Relaxed structures: Fm-3m NaBr(110) on Pm-3m BaSnO3(110)

1 cell of NaBr(110) on 1 of BaSnO3(110), with [1-10] along [001]; the film is strained by −1.0% and −1.0% in the plane and +0.8% along its normal. The learned potential PET-MAD placed the film on the substrate, for up to three pairs of terminations. DFT then relaxed up to 6 Å on each side of the interface, with the rest of the substrate held and the rest of the film rigid, and the same atoms of each slab alone.

The interface (7 Ba, 9 Br, 9 Na, 21 O and 7 Sn atoms), relaxed in r2SCAN+rVV10:
53
Lattice="4.1233 0 0 0 5.8312 0 0 0 51.84" pbc="T T F"
O 2.063 4.471 6.646
Ba 0.001 5.684 7.654
O 0.001 2.621 7.798
Sn 2.063 2.974 7.895
O 2.062 1.304 9.094
O 2.058 4.23 9.466
O 4.123 0.017 10.725
Sn 2.061 5.826 10.729
Ba 4.121 2.889 10.776
O 2.062 1.458 12.198
O 2.062 4.373 12.198
Ba 0 0 13.656
O 0 2.916 13.656
Sn 2.062 2.916 13.656
O 2.062 1.458 15.114
O 2.062 4.373 15.114
O 0 0 16.572
Sn 2.062 0 16.572
Ba 0 2.916 16.572
O 2.062 1.458 18.029
O 2.062 4.373 18.029
Ba 0 0 19.487
O 0 2.916 19.487
Sn 2.062 2.916 19.487
O 2.062 1.458 20.945
O 2.062 4.373 20.945
O 0 0.025 22.411
Ba 0 2.901 22.377
Sn 2.062 5.829 22.413
O 2.062 4.255 23.692
O 2.062 1.318 24.033
Sn 2.062 2.965 25.245
O 0 2.714 25.267
Ba 0 5.763 25.463
O 2.062 4.455 26.494
Br 2.05 1.367 28.173
Na 2.048 4.228 28.61
Na 4.111 1.374 30.315
Br 4.11 4.293 30.542
Br 2.049 1.379 32.503
Na 2.048 4.294 32.601
Na 4.11 1.379 34.651
Br 4.11 4.295 34.651
Br 2.049 1.379 36.751
Na 2.049 4.295 36.751
Na 4.11 1.379 38.851
Br 4.11 4.295 38.851
Na 2.045 4.294 40.916
Br 2.05 1.378 40.97
Br 4.108 4.294 43.012
Na 4.119 1.379 43.142
Na 2.043 4.294 44.967
Br 2.056 1.377 45.202

The strained slab of Fm-3m NaBr(110) alone (9 Br and 9 Na atoms), relaxed in r2SCAN+rVV10:
18
Lattice="4.1233 0 0 0 5.8312 0 0 0 30.24" pbc="T T F"
Br 2.05 1.377 6.671
Na 2.042 4.293 6.898
Na 4.11 1.378 8.719
Br 4.106 4.293 8.858
Br 2.048 1.379 10.904
Na 2.048 4.296 10.955
Na 4.11 1.382 13.019
Br 4.11 4.298 13.019
Br 2.049 1.382 15.119
Na 2.049 4.298 15.119
Na 4.11 1.382 17.218
Br 4.11 4.298 17.218
Br 2.05 1.381 19.337
Na 2.045 4.297 19.284
Br 4.108 4.297 21.379
Na 4.119 1.383 21.51
Na 2.043 4.298 23.334
Br 2.055 1.381 23.569
